Relaxed structures: amorphous SiO2/HfO2 with an oxide layer of 50% Be and 50% Nd

Each slab has the added oxide between SiO2 below and HfO2 above. Learned potentials melted, quenched and relaxed it. DFT then relaxed only its middle, for up to 12 steps.

A slab (Be4Hf24Nd4O106Si24), relaxed in r2SCAN:
162
Lattice="10.5 0 0 0 10.5 0 0 0 29" pbc="T T F"
O 3.771 7.743 5.468
O 9.585 5.311 5.572
O 9.933 0.17 5.747
O 9.465 2.635 5.695
O 1.26 6.575 5.745
O 5.697 9.625 5.749
O 1.648 9.165 5.846
O 7.476 1.032 6.109
O 9.752 8.157 6.125
O 6.062 6.858 6.24
Si 2.315 7.725 6.165
Si 10.224 6.617 6.31
Si 5.131 8.196 6.255
O 4.958 1.707 6.446
Si 9.016 1.282 6.463
Si 9.757 3.975 6.5
Si 0.182 9.459 6.462
Si 6.038 0.501 6.572
O 5.662 4.224 6.814
O 0.708 3.971 7.217
Si 4.71 3.021 7.384
O 3.136 3.356 7.412
Si 5.891 5.716 7.414
O 8.655 4.036 7.689
O 2.402 7.455 7.775
O 4.741 8.423 7.826
O 9.818 6.382 7.882
O 0.458 9.829 8.038
O 6.136 0.165 8.132
O 9.345 1.273 8.083
Si 1.774 3.389 8.282
O 4.539 5.926 8.305
O 7.151 5.95 8.403
Si 8.667 5.42 8.523
Si 3.788 7.325 8.582
O 1.317 1.88 8.713
Si 0.189 0.711 8.872
O 5.104 2.772 8.928
O 1.82 4.219 9.647
Si 6.175 10.403 9.699
O 7.197 9.175 10.045
O 9.085 5.227 10.075
O 3.574 7.714 10.115
O 4.69 10.06 10.255
O 10.471 0.518 10.43
O 6.617 1.296 10.441
Si 5.573 2.554 10.444
O 6.091 4.011 10.946
O 9.226 7.647 11.019
Si 3.764 9.011 11.053
Si 1.995 4.733 11.175
O 3.563 5.215 11.191
Si 9.686 6.078 11.334
Si 8.072 8.711 11.326
O 0.826 5.869 11.368
O 4.381 2.206 11.47
O 2.328 9.575 11.502
O 5.81 6.421 11.722
Si 5.067 4.993 11.77
Si 9.877 0.691 11.905
O 8.671 10.074 11.965
O 9.231 2.012 12.446
O 1.934 3.622 12.37
O 4.496 8.612 12.463
O 7.08 8.396 12.607
O 9.02 5.684 12.729
Si 5.692 7.564 12.841
O 0.405 0.055 13.006
Si 1.948 10.043 13.026
Hf 3.49 2.625 13.141
O 4.919 4.451 13.293
O 2.964 0.719 13.426
Nd 8.591 3.585 14.019
O 2.014 8.808 14.092
Be 8.649 6.402 14.222
Nd 7.841 10.225 14.222
O 5.354 7.099 14.333
O 7.357 5.463 14.631
O 8.982 7.973 14.556
Be 5.764 5.39 14.66
O 7.104 1.923 14.787
O 4.238 2.597 15.009
O 10.045 5.361 15.113
O 5.803 10.205 15.062
O 0.138 2.822 15.244
Nd 4.006 8.875 15.358
Nd 0.236 8.7 15.633
O 1.452 0.431 15.847
Si 0.509 4.302 15.853
O 9.366 0.206 15.961
Be 0.201 1.386 15.996
O 4.992 4.917 16.02
Hf 5.587 1.456 16.076
Be 3.85 3.779 16.076
O 2.113 4.639 16.139
O 4.09 0.117 16.903
O 3.771 7.237 17.03
O 3.734 2.655 17.342
O 10.331 4.322 17.371
O 7.497 7.197 17.412
O 7.176 2.019 17.464
O 0.352 7.065 17.481
Hf 2.343 0.772 17.564
O 0.189 1.679 17.638
Hf 5.575 6.183 17.555
Hf 8.65 0.585 17.845
Hf 2.366 6.04 17.926
O 7.06 4.79 18.023
Hf 8.932 5.759 17.983
O 6.98 9.969 17.98
O 1.598 9.553 18.218
O 4.165 5.165 18.595
O 9.301 9.511 18.896
O 1.835 4.374 19.048
Hf 0.233 3.131 19.078
Hf 7.302 3.152 19.141
Hf 7.383 8.389 19.068
Hf 3.659 3.323 19.208
Hf 0.427 8.323 19.171
O 9.084 4.359 19.442
O 5.798 7.19 19.429
O 8.91 1.815 19.541
O 2.11 1.86 19.496
O 5.489 2.397 19.61
O 1.954 7.038 19.598
O 9.074 7.058 19.555
O 3.797 3.087 21.247
O 7.295 3.088 21.25
O 0.291 3.087 21.253
O 0.296 8.338 21.263
O 3.798 8.339 21.263
O 7.299 8.341 21.264
O 3.796 0.559 21.449
O 3.797 5.813 21.446
O 0.295 0.56 21.45
O 7.296 0.56 21.457
O 0.297 5.812 21.451
O 7.296 5.815 21.451
Hf 2.046 1.677 21.733
Hf 5.545 1.675 21.735
Hf 9.045 1.678 21.739
Hf 2.047 6.929 21.744
Hf 5.546 6.93 21.743
Hf 9.047 6.931 21.745
Hf 0.295 4.341 22.837
Hf 3.796 4.339 22.831
Hf 7.294 4.339 22.835
Hf 0.296 9.594 22.846
Hf 3.795 9.594 22.846
Hf 7.296 9.592 22.85
O 2.047 3.048 23.202
O 5.544 3.046 23.204
O 9.042 3.047 23.21
O 2.046 8.3 23.217
O 5.547 8.298 23.219
O 9.049 8.3 23.22
O 2.046 0.244 23.267
O 5.542 0.241 23.271
O 9.047 0.243 23.271
O 2.047 5.488 23.265
O 5.543 5.487 23.264
O 9.045 5.488 23.265

A slab (Be4Hf24Nd4O106Si24), relaxed in r2SCAN:
162
Lattice="10.5 0 0 0 10.5 0 0 0 28" pbc="T T F"
O 0.125 0.099 5.005
O 0.422 7.996 5.063
O 2.744 9.601 5.212
O 8.546 9.056 5.309
O 8.246 1.367 5.429
Si 1.164 9.407 5.471
O 7.656 3.997 5.614
O 8.871 6.288 5.572
Si 9.131 0.048 5.712
Si 9.46 7.758 5.793
O 6.388 6.367 6.149
O 4.395 0.877 6.162
O 4.925 8.612 6.227
Si 7.702 5.45 6.348
Si 7.792 2.586 6.419
Si 3.871 9.848 6.397
O 3.899 6.18 6.869
Si 5.206 7.167 6.91
O 3.931 3.467 6.973
O 6.352 2.299 7.073
O 1.158 9.436 7.082
Si 4.771 2.083 7.205
O 9.299 10.493 7.341
O 9.624 7.905 7.428
O 8.867 2.793 7.63
Si 3.706 4.853 7.805
Si 10.282 9.322 7.889
O 7.91 5.144 7.954
O 3.472 9.816 7.985
O 2.251 5.004 8.504
O 5.641 7.363 8.475
O 4.45 1.598 8.718
Si 8.786 3.986 8.741
O 4.856 4.891 8.956
O 10.247 4.505 9.122
Si 3.893 0.198 9.28
O 10.337 9.467 9.487
Si 5.283 6.292 9.647
Si 1.262 4.453 9.675
O 1.636 2.888 10.013
O 8.024 3.402 9.994
O 5.055 9.95 10.139
O 2.773 0.603 10.394
O 4.003 6.856 10.47
O 1.818 8.273 10.455
O 6.422 6.006 10.732
Si 0.317 8.817 10.909
O 1.419 5.28 11.012
Si 2.406 2.007 11.109
Si 7.635 2.858 11.409
O 9.907 7.614 11.419
Si 2.95 7.65 11.358
O 7.587 1.223 11.516
Si 5.259 9.422 11.637
O 6.429 8.341 11.726
O 3.675 2.807 11.796
O 6.304 3.502 11.942
O 0.528 9.865 12.114
Si 6.587 6.77 12.159
O 3.837 8.82 12.178
Be 1.598 5.626 12.427
Be 4.963 3.33 12.464
O 1.614 1.85 12.557
O 8.79 3.224 12.552
O 2.398 6.914 12.701
Be 9.336 7.016 12.655
O 5.657 0.011 12.778
O 7.966 6.419 12.824
Si 7.186 0.54 12.938
O 5.401 6.455 13.273
O 8.356 10.083 13.476
O 1.515 4.64 13.621
Hf 2.695 3.129 13.779
Nd 0.409 0.384 14.004
Si 8.19 2.897 14.015
O 4.622 3.688 13.97
O 10.13 6.776 14.03
O 7.06 1.731 14.076
Nd 3.498 7.886 14.492
O 7.572 4.145 14.821
O 9.447 2.412 14.943
Hf 5.674 5.299 14.945
Be 8.334 9.437 14.858
Nd 10.274 4.673 15.17
O 2.248 9.78 15.175
O 9.841 9.085 15.29
O 1.957 2.423 15.422
Si 10.424 7.582 15.41
O 3.919 5.958 15.636
O 6.792 6.773 15.719
O 1.489 7.138 15.718
O 7.161 9.642 15.794
O 9.661 6.784 16.622
Nd 7.589 2.681 16.951
O 1.104 4.47 17.014
O 6.176 4.569 17.002
O 3.67 8.096 17.143
Hf 2.402 9.845 17.129
O 3.656 1.047 17.226
O 8.912 4.461 17.23
Hf 2.466 6.121 17.34
Hf 7.651 6.198 17.341
Si 7.471 9.68 17.358
O 1.012 0.836 17.487
Hf 2.218 2.647 17.488
O 3.505 4.317 17.504
O 8.39 0.539 17.556
O 8.076 8.254 17.867
O 1.012 8.714 17.926
O 6.067 9.815 18.256
O 6.024 2.573 18.627
Hf 5.037 4.443 18.717
O 6.101 6.4 18.719
Hf 4.81 1.001 18.847
Hf 10.001 1.042 18.838
Hf 10.273 4.525 18.775
O 0.926 6.223 18.797
Hf 9.998 7.863 18.784
Hf 4.835 7.989 18.792
O 0.845 2.799 18.971
O 8.845 2.686 19.203
O 3.626 6.305 19.159
O 3.564 2.612 19.304
O 8.864 6.114 19.272
O 3.637 9.72 19.263
O 9.361 9.716 19.439
O 4.82 0.952 20.917
O 10.072 0.954 20.928
O 4.82 4.459 20.922
O 10.072 4.456 20.929
O 4.82 7.952 20.919
O 10.073 7.95 20.928
O 2.293 0.952 21.114
O 7.545 0.953 21.118
O 2.291 4.456 21.109
O 7.546 4.454 21.119
O 2.29 7.95 21.115
O 7.544 7.954 21.121
Hf 3.409 2.705 21.396
Hf 8.662 2.703 21.409
Hf 3.411 6.204 21.401
Hf 8.662 6.205 21.412
Hf 3.408 9.701 21.398
Hf 8.66 9.704 21.411
Hf 0.828 0.952 22.509
Hf 6.071 0.952 22.503
Hf 0.828 4.453 22.51
Hf 6.074 4.454 22.506
Hf 0.826 7.951 22.513
Hf 6.07 7.953 22.507
O 1.975 2.706 22.926
O 4.778 2.704 22.871
O 7.219 2.703 22.93
O 10.032 2.703 22.883
O 1.974 6.198 22.933
O 4.776 6.212 22.88
O 7.218 6.202 22.934
O 10.03 6.209 22.889
O 1.976 9.7 22.932
O 4.777 9.705 22.871
O 7.219 9.704 22.934
O 10.033 9.705 22.882

A slab (Be4Hf24Nd4O106Si24), relaxed in r2SCAN:
162
Lattice="10.5 0 0 0 10.5 0 0 0 28" pbc="T T F"
O 7.008 1.477 5.043
O 7.602 4.289 5.076
O 7.91 9.407 5.128
O 3.692 1.853 5.243
O 3.615 4.779 5.343
O 8.846 6.849 5.301
O 2.352 7.379 5.419
O 5.194 10.15 5.447
O 0.074 8.82 5.651
O 2.514 9.981 5.745
Si 6.789 10.482 5.687
Si 7.038 2.917 5.813
Si 7.943 5.652 5.948
Si 9.007 8.393 5.854
Si 3.836 0.393 5.997
Si 3.943 3.288 5.997
Si 1.629 8.667 6.139
Si 2.973 6.073 6.166
O 6.534 6.389 6.26
O 5.534 3.272 6.353
O 1.665 5.462 6.917
O 8.116 2.613 6.979
O 2.869 3.189 7.227
O 4.109 6.675 7.172
O 8.678 5.124 7.312
O 6.96 10.434 7.308
O 0.127 3.354 7.531
O 8.649 8.45 7.452
O 3.984 0.674 7.602
Si 5.672 6.67 7.592
Si 1.584 4.051 7.695
Si 9.042 3.619 7.826
O 1.655 8.47 7.765
Si 7.398 9.168 8.228
O 6.181 8.06 8.287
O 5.913 5.393 8.56
Si 3.798 0.429 9.21
O 1.806 4.428 9.24
Si 1.487 9.061 9.305
O 8.869 3.693 9.412
O 2.24 10.476 9.362
O 7.95 9.403 9.679
O 9.469 1.175 9.751
Nd 8.675 6.688 9.8
O 10.414 9.233 9.751
O 4.811 9.806 9.833
O 4.063 1.767 10.045
O 6.091 3.302 10.065
Si 5.92 4.901 10.149
O 2.045 8.05 10.419
Si 9.241 10.196 10.377
Si 9.417 2.611 10.553
Si 1.208 4.452 10.733
O 7.188 5.607 10.822
O 0.077 5.691 10.772
O 0.417 3.059 10.943
O 4.573 5.358 10.866
Si 5.295 2.246 11.027
O 6.344 0.909 11.188
Si 5.475 9.947 11.365
O 8.437 2.525 11.782
O 2.295 4.774 11.839
O 6.413 8.723 11.792
O 8.798 10.287 11.897
O 9.032 7.325 11.951
Si 2.156 7.982 12.064
Be 7.787 1.114 12.204
Si 3.711 5.527 12.247
O 3.5 7.15 12.334
O 4.857 2.868 12.373
Si 10.199 6.243 12.382
O 4.391 10.315 12.428
O 0.966 7.137 12.753
O 2.07 9.349 12.89
O 9.848 4.95 13.161
Hf 7.713 8.383 13.312
Be 3.454 9.831 13.466
O 7.472 1.237 13.679
O 4.252 5.057 13.653
Be 4.694 3.485 13.817
Nd 8.3 3.568 14.064
O 7.813 6.777 14.449
O 9.211 9.135 14.526
O 6.058 3.681 14.64
O 6.542 9.179 14.828
O 3.887 2.518 14.884
O 3.594 9.494 14.946
Hf 8.22 0.337 15.235
Nd 1.18 9.071 15.234
O 9.442 2.052 15.257
O 0.057 6.876 15.322
Be 9.076 7.417 15.342
O 1.508 0.983 15.422
Si 2.804 1.85 15.833
Nd 5.958 5.903 15.924
Hf 5.155 9.605 16.225
O 6.531 0.802 16.308
O 7.453 4.043 16.447
Hf 5.807 2.742 16.455
O 3.888 0.897 16.778
O 4.547 7.722 16.835
O 2.119 2.918 16.94
O 8.828 7.573 16.868
O 9.122 0.477 17.047
O 4.62 4.266 17.003
Hf 10.484 2.156 17.053
O 9.988 4.281 17.124
Hf 0.091 6.291 17.237
O 1.472 8.108 17.307
O 1.881 5.708 17.951
O 6.59 9.372 17.994
O 1.033 0.806 18.149
O 6.895 5.98 18.102
O 6.792 2.486 18.307
Hf 8.168 4.237 18.329
Hf 3.121 7.553 18.312
Hf 3.195 4.253 18.376
Hf 7.785 0.576 18.5
Hf 7.796 7.777 18.54
Hf 2.855 0.725 18.59
O 9.316 2.418 18.841
O 3.749 9.434 18.883
O 3.847 2.423 19.031
O 4.126 5.938 19.033
O 9.349 6.045 18.953
O 8.959 9.425 19.091
O 2.779 0.696 20.619
O 8.029 0.678 20.618
O 2.78 4.189 20.612
O 8.029 4.179 20.613
O 2.779 7.698 20.616
O 8.029 7.682 20.616
O 0.058 0.689 20.814
O 5.308 0.687 20.811
O 0.058 4.186 20.814
O 5.308 4.186 20.808
O 0.056 7.691 20.816
O 5.308 7.69 20.81
Hf 4.193 2.437 21.097
Hf 9.444 2.436 21.1
Hf 4.196 5.938 21.094
Hf 9.446 5.936 21.099
Hf 4.192 9.439 21.101
Hf 9.442 9.438 21.103
Hf 1.529 0.691 22.205
Hf 6.778 0.682 22.203
Hf 1.534 4.189 22.2
Hf 6.781 4.181 22.198
Hf 1.531 7.692 22.202
Hf 6.779 7.682 22.201
O 0.383 2.441 22.63
O 2.827 2.445 22.574
O 5.632 2.435 22.625
O 8.073 2.43 22.571
O 0.389 5.941 22.625
O 2.829 5.942 22.566
O 5.636 5.935 22.622
O 8.078 5.926 22.571
O 0.381 9.444 22.631
O 2.824 9.443 22.576
O 5.631 9.435 22.629
O 8.073 9.427 22.577

A slab (Be4Hf24Nd4O106Si24), relaxed in r2SCAN:
162
Lattice="10.5 0 0 0 10.5 0 0 0 29" pbc="T T F"
O 0.666 5.363 5.396
O 9.705 2.914 5.478
O 4.953 0.424 5.837
O 2.442 7.147 5.766
O 10.183 0.298 5.905
O 7.594 1.298 5.916
O 0.193 8.203 6.002
O 2.316 9.972 6.003
Si 10.303 4.247 6.211
O 4.221 5.457 6.244
Si 0.956 6.766 6.219
Si 9.18 1.547 6.255
O 5.508 2.968 6.372
Si 6.073 1.426 6.519
O 6.653 5.391 6.509
O 4.506 8.368 6.464
Si 0.749 9.684 6.468
Si 3.874 9.891 6.539
O 9.153 5.271 6.67
Si 3.725 6.947 6.702
Si 5.353 4.503 6.889
O 0.578 3.699 7.533
Si 7.882 5.614 7.515
O 0.909 6.389 7.818
O 9.308 1.839 7.853
O 6.154 0.969 8.084
O 0.769 9.697 8.101
O 3.804 10.355 8.103
O 7.91 7.113 8.165
O 3.369 6.848 8.298
O 5.13 4.514 8.51
Si 10.492 2.656 8.628
O 7.689 4.542 8.736
O 1.204 1.643 9.006
Si 2.011 6.292 9.004
Si 4.909 0.551 9.053
Si 1.025 0.089 9.416
O 2.277 4.742 9.509
Si 6.283 4.728 9.609
O 4.407 1.88 9.774
Si 7.617 7.191 9.763
O 9.995 3.518 9.897
O 6.285 6.296 10.092
O 2.384 10.092 10.127
O 7.587 8.699 10.238
O 5.548 10.166 10.261
O 10.276 0.033 10.442
O 1.407 6.961 10.399
O 8.773 6.464 10.623
O 6.028 3.712 10.815
Si 2.654 4.435 11.061
Si 4.905 2.558 11.172
Si 6.829 9.764 11.186
O 3.742 5.616 11.386
Si 10.206 3.636 11.488
O 7.974 0.383 11.561
O 3.454 3.168 11.613
O 3.774 8.279 11.552
Si 2.701 9.498 11.571
Si 9.57 0.605 11.79
O 1.19 4.274 11.848
Si 1.107 7.287 11.995
O 10.005 2.155 12.052
O 1.313 8.869 12.12
Si 8.838 6.159 12.208
O 5.517 1.65 12.305
O 9.144 4.555 12.305
Si 3.773 6.872 12.388
O 3.016 0.154 12.628
O 10.2 6.924 12.637
O 6.329 9.102 12.581
O 2.252 6.697 13.035
O 10.17 10.465 13.127
O 7.621 6.605 13.158
Be 6.359 7.703 13.431
O 4.887 6.915 13.523
Nd 5.124 0.277 13.977
Be 9.774 9.684 14.335
Hf 1.928 0.177 14.398
O 3.317 1.692 14.644
O 0.491 8.927 14.931
Be 4.029 2.975 14.985
O 6.464 8.078 15.015
O 3.315 9.483 15.058
O 5.604 3.261 15.302
Nd 1.121 4.25 15.342
O 8.726 10.161 15.335
O 9.969 5.934 15.409
O 0.742 1.483 15.503
O 3.369 4.252 15.597
Nd 7.63 5.99 15.609
Nd 4.051 7.442 15.929
O 6.218 0.617 16.063
Be 4.837 4.311 16.315
O 8.652 2.635 16.44
Hf 0.076 7.611 16.385
O 1.841 6.456 16.508
Hf 7.157 9.285 16.477
Hf 9.876 0.72 16.738
O 5.441 5.728 16.726
O 8.561 7.75 16.829
Hf 6.631 2.359 16.858
O 5.333 8.861 17.374
O 0.567 9.615 17.442
O 0.695 4.2 17.577
O 5.113 3.515 17.743
O 8.122 5.113 17.788
O 8.232 10.336 17.807
Hf 9.369 3.509 18.294
O 3.618 6.923 18.44
Hf 1.801 5.71 18.455
O 9.966 1.611 18.603
O 0.505 7.236 18.67
O 7.464 2.325 18.76
Hf 4.96 5.211 18.834
O 6.199 7.006 19.269
Hf 4.879 8.581 19.28
Hf 1.036 9.071 19.299
Hf 8.165 0.643 19.562
O 3.103 4.71 19.602
Hf 7.96 6.026 19.569
O 2.988 9.428 19.724
O 9.677 4.771 19.839
O 6.442 9.887 19.843
O 6.596 4.646 19.903
O 9.835 9.821 19.927
O 1.183 2.992 21.505
O 4.686 2.99 21.5
O 8.184 2.994 21.499
O 1.191 8.243 21.486
O 4.686 8.241 21.497
O 8.185 8.244 21.49
O 1.189 0.273 21.683
O 4.69 0.269 21.696
O 8.187 0.271 21.69
O 1.191 5.518 21.689
O 4.688 5.517 21.69
O 8.188 5.521 21.688
Hf 2.939 4.402 21.983
Hf 6.438 4.404 21.979
Hf 9.937 4.406 21.984
Hf 2.938 9.655 21.975
Hf 6.439 9.656 21.98
Hf 9.938 9.658 21.969
Hf 1.187 1.738 23.084
Hf 4.689 1.741 23.085
Hf 8.188 1.742 23.083
Hf 1.191 6.995 23.073
Hf 4.69 6.989 23.08
Hf 8.189 6.993 23.075
O 2.933 8.287 23.45
O 9.939 8.289 23.44
O 2.934 0.592 23.504
O 6.441 0.592 23.511
O 9.94 0.594 23.501
O 2.938 3.034 23.459
O 6.436 3.035 23.454
O 9.931 3.038 23.461
O 2.941 5.844 23.505
O 6.439 5.842 23.503
O 9.94 5.849 23.503
O 6.441 8.284 23.453

A slab (Be4Hf24Nd4O106Si24), relaxed in r2SCAN:
162
Lattice="10.5 0 0 0 10.5 0 0 0 29" pbc="T T F"
O 9.567 7.525 5.428
O 6.724 8.22 5.406
O 1.742 6.793 5.883
O 4.538 7.1 5.927
Si 8.147 7.855 6.196
Si 5.357 8.448 6.345
Si 0.199 6.823 6.406
O 7.968 3.675 6.576
O 10.166 5.298 6.655
Si 3.17 6.574 6.656
O 4.016 9.436 6.687
O 6.979 1.038 6.868
O 5.403 3.307 6.856
O 3.407 5.007 6.907
O 7.877 6.436 7.04
O 8.493 9.266 6.978
Si 6.842 2.643 7.204
Si 8.683 5.002 7.262
O 6.141 8.973 7.702
Si 7.304 10.127 7.689
Si 4.506 4.257 7.823
O 0.11 7.643 7.808
O 3.148 7.397 8.06
Si 3.329 9.028 8.135
O 1.824 9.548 8.385
O 5.345 5.358 8.736
O 6.963 2.756 8.814
O 3.683 3.305 8.834
O 8.854 4.557 8.835
Si 0.592 8.653 8.972
O 7.638 0.006 9.216
O 9.391 1.949 9.461
O 4.172 9.455 9.451
O 10.077 9.801 9.455
Si 8.33 3.199 9.565
Si 9.049 0.406 9.972
Si 4.98 6.055 10.176
O 1.194 7.742 10.158
Si 3.216 2.917 10.343
O 5.664 7.521 10.316
O 3.37 6.1 10.361
O 2.736 1.372 10.592
Si 4.749 8.79 10.767
O 7.883 3.461 11.067
O 2.051 3.822 11.069
Si 2.349 7.159 11.138
O 4.567 3.021 11.243
O 5.596 5.372 11.544
O 9.113 0.269 11.591
O 3.442 8.309 11.597
O 5.628 9.776 11.682
Si 2.374 0.856 12.093
O 10.214 3.65 12.137
O 1.212 10.255 12.066
Si 4.947 4.117 12.351
O 1.653 6.586 12.421
Si 1.258 3.638 12.502
Si 8.636 3.741 12.49
Si 10.173 10.109 12.704
O 3.646 0.409 13.011
O 1.807 2.138 12.99
O 8.153 5.147 13.022
O 9.879 8.568 13.009
O 3.691 4.556 13.215
Si 5.143 10.226 13.189
Be 6.713 2.149 13.371
O 8.215 2.451 13.394
O 5.935 3.469 13.422
Nd 7.099 6.994 13.601
O 6.213 0.78 13.77
O 1.363 4.487 13.928
O 5.104 8.857 14.043
O 10.229 0.467 14.085
Nd 0.813 7.233 14.344
Si 2.876 4.593 14.624
Be 6.298 4.225 14.815
O 9.057 6.686 14.929
O 5.842 5.699 14.956
O 3.128 6.008 15.344
Be 4.266 8.631 15.308
Nd 1.628 1.181 15.422
Nd 8.45 1.296 15.436
O 3.09 3.322 15.605
O 7.365 8.628 15.588
O 2.93 9.327 15.635
O 6.88 3.231 15.785
O 10.292 2.517 15.89
Si 8.784 7.917 15.897
O 10.125 8.822 15.916
Be 4.685 6.146 16.026
O 4.779 7.749 16.575
O 4.841 5.089 17.382
O 1.68 2.244 17.535
O 8.626 7.524 17.492
O 8.391 2.232 17.6
O 4.96 2.433 17.643
O 8.559 4.749 17.611
O 1.406 4.778 17.604
O 1.442 7.616 17.573
O 4.998 10.082 17.606
O 8.407 10.112 17.571
O 1.391 10.2 17.581
Hf 10.25 3.423 17.708
Hf 3.12 8.872 17.667
Hf 6.639 8.892 17.672
Hf 3.243 3.532 17.809
Hf 6.77 3.47 17.786
Hf 10.333 8.817 18.009
O 6.564 7.309 18.891
Hf 4.97 0.978 19.132
Hf 1.473 6.147 19.064
Hf 4.955 6.102 19.139
Hf 8.53 6.072 19.084
O 3.384 7.317 19.052
Hf 8.438 0.906 19.157
Hf 1.534 0.985 19.172
O 10.255 2.059 19.23
O 6.718 2.05 19.38
O 3.247 2.108 19.423
O 10.222 7.295 19.382
O 3.239 4.78 19.529
O 6.703 4.803 19.51
O 3.177 10.028 19.491
O 6.74 9.984 19.529
O 10.216 4.794 19.567
O 10.207 10.061 19.606
O 1.465 0.657 21.234
O 4.977 0.659 21.231
O 8.47 0.664 21.231
O 1.474 5.907 21.226
O 4.968 5.909 21.229
O 8.469 5.912 21.226
O 1.471 3.378 21.422
O 4.97 3.38 21.419
O 8.47 3.385 21.426
O 1.468 8.63 21.423
O 4.969 8.631 21.428
O 8.469 8.635 21.422
Hf 3.22 4.496 21.709
Hf 6.719 4.498 21.709
Hf 10.221 4.496 21.709
Hf 3.219 9.744 21.714
Hf 10.219 9.75 21.715
Hf 6.719 9.75 21.716
Hf 1.469 1.911 22.817
Hf 4.971 1.912 22.813
Hf 8.47 1.912 22.817
Hf 1.468 7.157 22.812
Hf 4.968 7.159 22.815
Hf 8.468 7.162 22.811
O 3.222 0.615 23.183
O 6.723 0.617 23.191
O 10.217 0.616 23.192
O 3.22 3.057 23.239
O 6.717 3.06 23.238
O 10.221 3.059 23.24
O 3.22 5.863 23.184
O 6.718 5.866 23.183
O 10.222 5.866 23.18
O 3.216 8.306 23.242
O 6.719 8.308 23.241
O 10.217 8.307 23.239

A slab (Be4Hf24Nd4O106Si24), relaxed in r2SCAN:
162
Lattice="10.5 0 0 0 10.5 0 0 0 28" pbc="T T F"
O 8.241 4.316 5.005
O 5.349 4.508 5.137
O 0.232 5.026 5.124
O 10.277 2.437 5.526
O 2.716 5.594 5.538
O 0.695 7.567 5.594
Si 9.689 3.949 5.71
Si 6.854 4.629 5.819
O 0.072 10.287 5.773
Si 1.188 6.043 5.942
O 8.18 1.117 5.967
O 2.595 9.152 5.953
Si 3.985 4.705 6.063
O 5.634 1.477 6.186
Si 9.772 1.103 6.325
O 3.477 3.138 6.301
O 6.851 6.189 6.329
Si 0.996 9.025 6.261
O 5.046 8.304 6.766
Si 7.044 1.832 6.881
Si 4.295 1.884 6.999
O 6.988 3.467 6.971
Si 3.743 9.258 7.103
O 3.729 0.395 7.316
O 9.613 4.097 7.338
O 4.532 5.652 7.313
Si 5.669 6.847 7.269
O 0.929 5.877 7.553
O 0.747 9.041 7.872
O 9.845 1.242 7.976
O 7.288 1.22 8.377
O 4.702 2.615 8.383
Si 10.188 5.199 8.376
O 3.22 8.6 8.496
O 8.946 6.193 8.66
O 6.398 7.083 8.694
Si 8.696 1.336 9.178
Si 1.745 8.954 9.183
Si 7.591 6.391 9.53
O 0.502 4.5 9.582
O 7.044 4.904 9.848
Si 4.454 2.598 9.944
O 1.631 10.428 9.874
O 8.619 2.77 10.003
O 3.461 3.879 10.116
O 1.39 7.86 10.339
O 8.712 0.209 10.352
Si 1.836 4.079 10.411
O 3.742 1.256 10.454
O 6 2.618 10.49
Si 7.36 3.574 10.639
O 1.442 2.534 10.79
Si 2.189 1.066 10.881
O 7.928 7.174 10.865
O 2.131 5.458 11.234
Si 1.61 6.977 11.715
Si 8.201 0.053 11.912
Be 6.15 2.378 12.164
O 7.168 3.74 12.245
O 5.683 6.965 12.316
Si 7.165 7.564 12.27
O 7.345 9.214 12.262
O 2.001 0.621 12.407
O 7.158 1.185 12.437
O 0.241 6.615 12.497
O 4.695 2.81 12.576
O 2.783 7.434 12.706
Nd 4.107 5.364 12.758
O 9.502 0.133 12.9
O 9.41 4.432 13.399
O 8.008 7.039 13.53
O 1.494 4.546 13.711
Si 0.142 5.432 13.66
Hf 0.719 0.496 13.828
Si 4.587 2.238 14.119
O 4.653 0.657 14.251
Hf 7.77 3.858 14.331
O 6.083 2.732 14.666
O 3.409 3.152 14.746
Nd 6.959 0.327 14.811
O 1.525 9.608 14.843
Be 1.838 3.535 14.892
O 4.044 5.857 14.886
Nd 3.698 8.223 14.989
O 0.768 2.171 15.085
O 10.318 6.174 15.096
O 8.662 2.258 15.192
Hf 8.419 7.251 15.444
O 5.928 8.897 15.382
O 8.815 9.175 15.584
Be 3.577 4.573 15.717
O 7.375 5.236 15.676
Si 9.988 2.259 16.158
O 2.01 4.377 16.268
O 1.961 7.28 16.833
Nd 0.493 9.119 16.874
O 4.143 10.19 16.936
O 9.926 0.859 16.992
O 9.956 3.678 16.991
O 4.485 4.19 16.957
O 7.123 7.329 17.106
Hf 0.743 5.644 17.168
O 9.73 7.171 17.169
O 4.628 7.308 17.2
Hf 5.829 9.07 17.443
O 6.847 0.703 17.47
Hf 6.003 5.486 17.45
O 6.921 3.386 17.85
Be 6.127 2.06 18.009
O 2.328 2.073 18.378
Hf 3.324 0.343 18.607
Hf 8.6 0.276 18.623
Hf 3.32 3.795 18.556
Hf 3.189 7.389 18.598
O 2.122 9.208 18.618
Hf 8.667 3.918 18.679
O 2.159 5.508 18.678
Hf 8.464 7.385 18.715
O 7.445 5.616 18.886
O 7.353 9.105 18.855
O 4.87 2.026 18.984
O 9.995 5.511 19.027
O 9.832 9.176 19.007
O 4.726 5.533 19.123
O 9.359 2.078 19.181
O 4.646 9.041 19.165
O 3.487 0.322 20.747
O 8.737 0.325 20.749
O 3.489 3.829 20.748
O 8.738 3.822 20.749
O 3.488 7.324 20.748
O 8.737 7.326 20.748
O 0.764 0.322 20.945
O 6.018 0.325 20.945
O 0.768 3.823 20.945
O 6.017 3.824 20.946
O 0.766 7.319 20.945
O 6.016 7.325 20.944
Hf 4.905 2.073 21.229
Hf 10.153 2.074 21.231
Hf 4.903 5.574 21.232
Hf 10.153 5.571 21.232
Hf 4.903 9.075 21.23
Hf 10.152 9.071 21.231
Hf 2.239 0.321 22.332
Hf 7.491 0.324 22.336
Hf 2.241 3.823 22.335
Hf 7.49 3.823 22.335
Hf 2.24 7.321 22.335
Hf 7.489 7.324 22.334
O 3.537 2.075 22.7
O 8.787 2.077 22.706
O 3.537 5.576 22.707
O 8.784 5.574 22.703
O 3.538 9.073 22.705
O 8.788 9.074 22.707
O 1.096 2.073 22.758
O 6.345 2.073 22.76
O 1.094 5.572 22.761
O 6.343 5.575 22.759
O 1.096 9.072 22.755
O 6.346 9.076 22.758
